Relaxed structures from a DFT study of Zn on Au's site at the top of the slip by 1/6[11-2] on (111) in Au (Fm-3m)

They can include metastable forms and reference structures, such as a clean host or a free molecule. Learned potentials proposed many of the starting structures, and made any amorphous part.

A guest at one site (Au107Zn), relaxed in r2SCAN with the slip held:
108
Lattice="8.7494 -5.0515 0 0 10.1029 0 0.802 0.4631 21.5242" pbc="T T T"
Au 5.832 -1.685 1.139
Au 8.751 -1.686 1.146
Au 1.459 0.842 1.148
Au 4.374 0.842 1.146
Au 7.29 0.842 1.14
Au 2.917 3.367 1.146
Au 5.834 3.368 1.145
Au 8.75 3.37 1.148
Au 1.457 5.894 1.139
Au 4.374 5.892 1.14
Au 7.294 5.892 1.148
Au 2.915 8.421 1.146
Au 8.753 -3.371 3.54
Au 4.374 -0.842 3.529
Au 7.289 -0.842 3.52
Au 2.918 1.684 3.535
Au 5.833 1.684 3.529
Au 8.746 1.685 3.522
Au 1.458 4.209 3.529
Au 4.375 4.209 3.529
Au 7.295 4.212 3.539
Au 2.916 6.734 3.52
Au 5.832 6.732 3.522
Au 1.457 9.266 3.54
Au 7.279 -2.524 5.899
Au 2.903 0.014 5.936
Au 5.824 0.003 5.915
Au 8.743 -0.002 5.904
Au 1.464 2.507 5.936
Au 4.385 2.532 5.917
Au 7.296 2.532 5.919
Au 2.915 5.042 5.915
Au 5.841 5.053 5.919
Au 1.454 7.565 5.899
Au 4.369 7.573 5.904
Au 8.773 5.065 5.961
Au 5.832 -1.679 8.294
Au 8.757 -1.698 8.268
Zn 1.449 0.836 8.253
Au 4.315 0.839 8.309
Au 7.287 0.853 8.294
Au 2.884 3.317 8.309
Au 5.837 3.37 8.306
Au 8.787 3.409 8.309
Au 1.462 5.89 8.294
Au 4.382 5.884 8.294
Au 7.346 5.905 8.309
Au 2.908 8.433 8.268
Au 2.244 -0.344 10.646
Au 0.824 2.116 10.646
Au 6.63 -2.906 10.746
Au 5.183 -0.38 10.747
Au 8.101 -0.398 10.732
Au 2.262 4.678 10.747
Au 0.798 7.195 10.746
Au 3.706 7.215 10.732
Au 6.638 2.139 10.751
Au 3.734 2.156 10.768
Au 5.171 4.679 10.751
Au 8.079 4.665 10.763
Au 5.175 -2.065 13.133
Au 8.101 -2.07 13.116
Au 0.814 0.47 13.105
Au 3.713 0.455 13.121
Au 6.638 0.457 13.136
Au 2.25 2.988 13.121
Au 5.178 2.99 13.147
Au 8.096 2.988 13.143
Au 0.799 5.514 13.133
Au 3.715 5.52 13.136
Au 6.636 5.517 13.143
Au 2.257 8.05 13.116
Au 8.098 -3.746 15.51
Au 3.717 -1.22 15.51
Au 6.635 -1.224 15.516
Au 2.261 1.306 15.506
Au 5.176 1.302 15.516
Au 8.093 1.304 15.52
Au 0.801 3.829 15.51
Au 3.716 3.832 15.516
Au 6.635 3.831 15.524
Au 2.258 6.358 15.516
Au 5.176 6.356 15.52
Au 0.805 8.886 15.51
Au 6.636 -2.906 17.9
Au 2.261 -0.378 17.896
Au 5.175 -0.38 17.898
Au 8.093 -0.38 17.898
Au 0.803 2.147 17.896
Au 3.718 2.146 17.897
Au 6.635 2.147 17.903
Au 2.259 4.672 17.898
Au 5.176 4.673 17.903
Au 8.095 4.674 17.899
Au 0.802 7.2 17.9
Au 3.717 7.199 17.898
Au 5.176 -2.063 20.283
Au 8.095 -2.065 20.283
Au 0.803 0.464 20.285
Au 3.718 0.464 20.284
Au 6.635 0.462 20.282
Au 2.261 2.988 20.284
Au 5.176 2.988 20.285
Au 8.094 2.99 20.285
Au 0.801 5.514 20.283
Au 3.718 5.515 20.282
Au 6.636 5.514 20.285
Au 2.259 8.043 20.283

A guest at one site (Au107Zn), relaxed in r2SCAN with the slip held:
108
Lattice="8.7494 -5.0515 0 0 10.1029 0 0.802 0.4631 21.5242" pbc="T T T"
Au 5.834 -1.684 1.142
Au 8.749 -1.684 1.141
Au 1.461 0.843 1.149
Au 7.289 0.843 1.148
Au 8.751 3.367 1.143
Au 1.458 5.894 1.142
Au 4.375 5.891 1.148
Au 7.292 5.895 1.143
Au 2.915 8.419 1.141
Au 4.374 0.845 1.153
Au 2.919 3.366 1.153
Au 5.83 3.366 1.153
Au 8.757 -3.364 3.53
Au 4.375 -0.851 3.518
Au 7.285 -0.838 3.529
Au 8.742 1.687 3.53
Au 1.45 4.214 3.518
Au 7.299 4.214 3.519
Au 2.917 6.728 3.529
Au 5.832 6.727 3.53
Au 1.465 9.266 3.53
Au 2.939 1.697 3.563
Au 5.812 1.696 3.561
Au 4.375 4.185 3.561
Au 7.291 -2.526 5.901
Au 2.937 0.036 5.903
Au 5.811 0.035 5.904
Au 8.748 0 5.903
Au 1.499 2.526 5.903
Zn 4.382 2.53 5.914
Au 7.25 2.525 5.905
Au 2.936 5.015 5.904
Au 5.812 5.016 5.905
Au 8.749 5.051 5.903
Au 1.458 7.577 5.901
Au 4.374 7.576 5.903
Au 5.833 -1.677 8.283
Au 8.756 -1.686 8.283
Au 1.448 0.836 8.299
Au 7.297 0.837 8.298
Au 4.371 0.866 8.255
Au 2.935 3.353 8.255
Au 5.818 3.359 8.259
Au 8.746 3.364 8.282
Au 1.464 5.89 8.283
Au 4.374 5.901 8.298
Au 7.286 5.892 8.282
Au 2.918 8.426 8.283
Au 6.634 -2.904 10.739
Au 2.261 -0.381 10.747
Au 5.177 -0.373 10.735
Au 8.096 -0.381 10.745
Au 0.8 2.148 10.747
Au 3.715 2.145 10.731
Au 6.632 2.15 10.737
Au 2.266 4.67 10.735
Au 5.178 4.668 10.737
Au 8.092 4.672 10.74
Au 0.802 7.197 10.739
Au 3.719 7.202 10.745
Au 5.177 -2.062 13.134
Au 8.092 -2.063 13.136
Au 0.801 0.463 13.135
Au 3.719 0.464 13.131
Au 6.635 0.464 13.132
Au 2.262 2.989 13.131
Au 5.177 2.989 13.13
Au 8.093 2.988 13.132
Au 0.803 5.514 13.134
Au 3.719 5.514 13.132
Au 6.634 5.515 13.132
Au 2.26 8.039 13.136
Au 8.093 -3.747 15.518
Au 3.719 -1.221 15.517
Au 6.634 -1.221 15.518
Au 2.261 1.305 15.517
Au 5.177 1.306 15.516
Au 8.092 1.305 15.517
Au 0.802 3.831 15.517
Au 3.719 3.83 15.516
Au 6.635 3.831 15.516
Au 2.26 6.356 15.518
Au 5.176 6.355 15.517
Au 0.802 8.882 15.518
Au 6.635 -2.905 17.9
Au 2.26 -0.378 17.901
Au 5.176 -0.377 17.901
Au 8.093 -0.378 17.901
Au 0.802 2.147 17.901
Au 3.718 2.147 17.902
Au 6.635 2.147 17.903
Au 2.262 4.671 17.901
Au 5.177 4.673 17.903
Au 8.092 4.672 17.901
Au 0.802 7.198 17.9
Au 3.719 7.198 17.901
Au 5.177 -2.062 20.283
Au 8.093 -2.063 20.282
Au 0.802 0.463 20.283
Au 3.719 0.464 20.288
Au 6.634 0.464 20.287
Au 2.261 2.989 20.288
Au 5.177 2.989 20.287
Au 8.092 2.989 20.288
Au 0.802 5.514 20.283
Au 3.719 5.513 20.287
Au 6.635 5.514 20.288
Au 2.26 8.04 20.282

A guest at one site (Au107Zn), relaxed in r2SCAN with the slip held:
108
Lattice="8.7494 -5.0515 0 0 10.1029 0 0.802 0.4631 21.5242" pbc="T T T"
Au 5.827 -1.68 1.148
Au 8.742 -1.68 1.136
Au 7.284 0.845 1.148
Au 5.84 3.372 1.137
Au 8.755 3.372 1.148
Au 1.459 5.886 1.148
Au 4.374 5.886 1.148
Au 7.298 5.896 1.148
Au 2.916 8.41 1.136
Au 1.48 0.854 1.179
Au 4.353 0.854 1.179
Au 2.916 3.343 1.179
Au 8.791 -3.368 3.521
Au 4.354 -0.807 3.521
Au 7.291 -0.842 3.521
Zn 2.917 1.684 3.524
Au 5.792 1.684 3.522
Au 8.749 1.684 3.521
Au 1.478 4.174 3.521
Au 4.354 4.174 3.522
Au 7.291 4.21 3.521
Au 2.916 6.735 3.521
Au 5.833 6.735 3.521
Au 1.479 9.297 3.521
Au 7.298 -2.529 5.894
Au 2.917 0.024 5.865
Au 5.84 -0.005 5.906
Au 8.755 -0.004 5.895
Au 1.48 2.514 5.865
Au 4.354 2.514 5.866
Au 7.285 2.523 5.894
Au 5.827 5.047 5.894
Au 8.742 5.047 5.907
Au 2.916 5.06 5.906
Au 1.459 7.584 5.894
Au 4.374 7.584 5.895
Au 5.832 -1.685 8.29
Au 8.749 -1.686 8.284
Au 1.463 0.845 8.281
Au 4.372 0.843 8.281
Au 7.292 0.843 8.291
Au 2.916 3.365 8.281
Au 5.833 3.368 8.286
Au 8.75 3.367 8.29
Au 1.456 5.893 8.29
Au 4.376 5.893 8.291
Au 7.291 5.894 8.29
Au 2.915 8.42 8.284
Au 6.636 -2.904 10.746
Au 2.259 -0.379 10.741
Au 5.175 -0.377 10.742
Au 8.095 -0.378 10.745
Au 0.802 2.146 10.741
Au 3.719 2.147 10.741
Au 6.635 2.146 10.744
Au 2.261 4.67 10.742
Au 5.176 4.673 10.744
Au 8.092 4.672 10.746
Au 0.803 7.199 10.746
Au 3.72 7.199 10.745
Au 5.177 -2.062 13.136
Au 8.093 -2.063 13.136
Au 0.803 0.464 13.135
Au 3.718 0.464 13.134
Au 6.634 0.463 13.135
Au 2.261 2.988 13.134
Au 5.176 2.989 13.135
Au 8.093 2.989 13.137
Au 0.803 5.514 13.136
Au 3.718 5.514 13.135
Au 6.635 5.514 13.137
Au 2.26 8.04 13.136
Au 8.094 -3.747 15.52
Au 3.718 -1.219 15.519
Au 6.635 -1.22 15.52
Au 2.26 1.305 15.521
Au 5.177 1.305 15.521
Au 8.093 1.305 15.519
Au 0.803 3.829 15.519
Au 3.719 3.831 15.521
Au 6.634 3.83 15.52
Au 2.261 6.356 15.52
Au 5.176 6.356 15.519
Au 0.802 8.883 15.52
Au 6.635 -2.905 17.901
Au 2.261 -0.378 17.906
Au 5.176 -0.378 17.905
Au 8.094 -0.379 17.901
Au 0.803 2.147 17.906
Au 3.719 2.147 17.905
Au 6.634 2.147 17.906
Au 2.261 4.672 17.905
Au 5.176 4.672 17.906
Au 8.093 4.672 17.901
Au 0.802 7.198 17.901
Au 3.719 7.199 17.901
Au 5.178 -2.063 20.285
Au 8.092 -2.063 20.284
Au 0.804 0.464 20.29
Au 3.718 0.466 20.294
Au 6.633 0.464 20.29
Au 2.263 2.987 20.294
Au 5.174 2.987 20.295
Au 8.094 2.989 20.285
Au 0.802 5.516 20.285
Au 3.719 5.512 20.29
Au 6.635 5.516 20.285
Au 2.259 8.04 20.284

A guest at one site (Au107Zn), relaxed in r2SCAN with the slip held:
108
Lattice="8.7494 -5.0515 0 0 10.1029 0 0.802 0.4631 21.5242" pbc="T T T"
Au 5.833 -1.684 1.14
Au 8.77 -1.719 1.14
Zn 1.459 0.842 1.14
Au 4.334 0.842 1.14
Au 7.291 0.842 1.14
Au 2.896 3.332 1.14
Au 5.833 3.368 1.14
Au 8.77 3.403 1.14
Au 1.458 5.893 1.14
Au 4.375 5.893 1.14
Au 7.332 5.894 1.14
Au 2.896 8.454 1.14
Au 8.771 -3.38 3.483
Au 4.382 -0.846 3.524
Au 7.297 -0.846 3.513
Au 2.895 1.672 3.482
Au 5.826 1.681 3.513
Au 8.75 1.691 3.513
Au 1.458 4.218 3.524
Au 4.369 4.205 3.513
Au 7.284 4.205 3.524
Au 2.916 6.742 3.513
Au 5.84 6.732 3.513
Au 1.458 9.285 3.483
Au 7.294 -2.527 5.894
Au 2.914 0.002 5.891
Au 5.834 0.001 5.901
Au 8.748 0.001 5.9
Au 1.458 2.523 5.891
Au 4.373 2.525 5.895
Au 7.291 2.525 5.9
Au 2.917 5.052 5.901
Au 5.832 5.052 5.9
Au 8.753 5.053 5.891
Au 1.458 7.58 5.894
Au 4.375 7.576 5.9
Au 5.832 -1.684 8.292
Au 8.75 -1.684 8.288
Au 1.458 0.842 8.288
Au 4.374 0.842 8.287
Au 7.291 0.842 8.293
Au 2.916 3.367 8.287
Au 5.835 3.369 8.293
Au 8.75 3.368 8.287
Au 1.457 5.893 8.292
Au 4.375 5.893 8.293
Au 7.292 5.894 8.287
Au 2.916 8.42 8.288
Au 6.635 -2.905 10.746
Au 2.26 -0.378 10.745
Au 5.176 -0.377 10.746
Au 8.093 -0.38 10.746
Au 0.802 2.147 10.745
Au 3.718 2.146 10.743
Au 6.635 2.147 10.748
Au 2.261 4.671 10.746
Au 5.177 4.673 10.748
Au 8.094 4.673 10.745
Au 0.802 7.198 10.746
Au 3.718 7.199 10.746
Au 5.176 -2.062 13.138
Au 8.094 -2.064 13.138
Au 0.802 0.463 13.139
Au 3.719 0.463 13.139
Au 6.635 0.463 13.137
Au 2.261 2.989 13.139
Au 5.175 2.988 13.138
Au 8.093 2.989 13.138
Au 0.803 5.514 13.138
Au 3.718 5.515 13.137
Au 6.636 5.514 13.138
Au 2.26 8.042 13.138
Au 8.094 -3.746 15.524
Au 3.718 -1.22 15.524
Au 6.635 -1.221 15.519
Au 2.261 1.305 15.524
Au 5.176 1.305 15.525
Au 8.093 1.305 15.519
Au 0.803 3.83 15.524
Au 3.718 3.83 15.525
Au 6.634 3.83 15.52
Au 2.26 6.357 15.519
Au 5.176 6.356 15.519
Au 0.803 8.883 15.524
Au 6.634 -2.905 17.902
Au 2.26 -0.376 17.913
Au 5.174 -0.378 17.909
Au 8.093 -0.378 17.903
Au 0.805 2.145 17.913
Au 3.715 2.145 17.913
Au 6.636 2.147 17.903
Au 2.26 4.67 17.909
Au 5.177 4.674 17.903
Au 8.095 4.674 17.909
Au 0.801 7.198 17.902
Au 3.719 7.198 17.903
Au 5.171 -2.059 20.29
Au 8.086 -2.058 20.279
Au 0.823 0.475 20.321
Au 3.697 0.475 20.321
Au 6.628 0.466 20.29
Au 2.26 2.964 20.321
Au 5.184 2.993 20.279
Au 8.099 2.993 20.291
Au 0.803 5.508 20.29
Au 3.718 5.507 20.29
Au 6.641 5.518 20.291
Au 2.26 8.032 20.279

A guest at one site (Au107Zn), relaxed in r2SCAN with the slip held:
108
Lattice="8.7494 -5.0515 0 0 10.1029 0 0.802 0.4631 21.5242" pbc="T T T"
Au 5.839 -1.688 1.131
Au 8.749 -1.675 1.143
Au 1.437 0.83 1.101
Au 4.368 0.839 1.131
Au 7.292 0.849 1.131
Au 2.91 3.364 1.131
Au 5.825 3.363 1.143
Au 8.75 3.392 1.101
Au 1.457 5.9 1.131
Au 4.381 5.89 1.131
Au 7.312 5.881 1.101
Au 2.924 8.415 1.143
Au 8.75 -3.371 3.509
Au 4.376 -0.841 3.519
Au 7.29 -0.841 3.519
Au 2.914 1.683 3.513
Au 5.833 1.683 3.518
Au 8.749 1.686 3.513
Au 1.459 4.21 3.519
Au 4.374 4.21 3.518
Au 7.294 4.211 3.509
Au 2.916 6.734 3.519
Au 5.835 6.734 3.513
Au 1.456 9.263 3.509
Au 7.292 -2.527 5.898
Au 2.915 0 5.897
Au 5.833 0 5.903
Au 8.749 -0.001 5.903
Au 1.458 2.525 5.897
Au 4.375 2.526 5.902
Au 7.291 2.527 5.897
Au 2.917 5.052 5.903
Au 5.834 5.051 5.897
Au 8.749 5.051 5.898
Au 1.458 7.578 5.898
Au 4.374 7.577 5.903
Au 5.833 -1.685 8.292
Au 8.749 -1.686 8.292
Au 1.459 0.843 8.291
Au 4.374 0.842 8.291
Au 7.291 0.842 8.293
Au 2.916 3.368 8.291
Au 5.834 3.368 8.292
Au 8.749 3.368 8.291
Au 1.458 5.894 8.292
Au 4.375 5.893 8.293
Au 7.291 5.893 8.291
Au 2.915 8.42 8.292
Au 6.637 -2.905 10.748
Au 2.26 -0.378 10.749
Au 5.176 -0.379 10.747
Au 8.094 -0.379 10.748
Au 0.802 2.147 10.749
Au 3.717 2.146 10.748
Au 6.635 2.147 10.749
Au 2.26 4.672 10.747
Au 5.177 4.673 10.749
Au 8.092 4.672 10.749
Au 0.802 7.2 10.748
Au 3.718 7.199 10.748
Au 5.177 -2.063 13.137
Au 8.094 -2.064 13.142
Au 0.802 0.463 13.142
Au 3.718 0.463 13.143
Au 6.635 0.463 13.137
Au 2.26 2.988 13.143
Au 5.176 2.988 13.138
Au 8.094 2.99 13.143
Au 0.802 5.515 13.137
Au 3.718 5.515 13.137
Au 6.636 5.514 13.143
Au 2.26 8.041 13.142
Au 8.096 -3.748 15.531
Au 3.716 -1.219 15.527
Au 6.635 -1.22 15.521
Au 2.257 1.303 15.531
Au 5.178 1.305 15.522
Au 8.092 1.304 15.521
Au 0.802 3.828 15.527
Au 3.719 3.832 15.522
Au 6.637 3.832 15.527
Au 2.261 6.356 15.521
Au 5.176 6.356 15.521
Au 0.802 8.885 15.531
Au 6.627 -2.9 17.897
Au 2.239 -0.367 17.939
Au 5.17 -0.376 17.909
Au 8.094 -0.386 17.909
Au 0.802 2.122 17.939
Au 3.726 2.151 17.897
Au 6.641 2.151 17.909
Au 2.26 4.665 17.909
Au 5.183 4.676 17.909
Au 8.114 4.685 17.939
Au 0.802 7.19 17.897
Au 3.713 7.202 17.909
Au 5.177 -2.063 20.282
Au 8.113 -2.098 20.282
Zn 0.802 0.463 20.282
Au 3.677 0.463 20.282
Au 6.635 0.463 20.282
Au 2.24 2.953 20.282
Au 5.177 2.989 20.282
Au 8.114 3.024 20.282
Au 0.802 5.515 20.282
Au 3.719 5.514 20.282
Au 6.676 5.515 20.282
Au 2.24 8.075 20.282
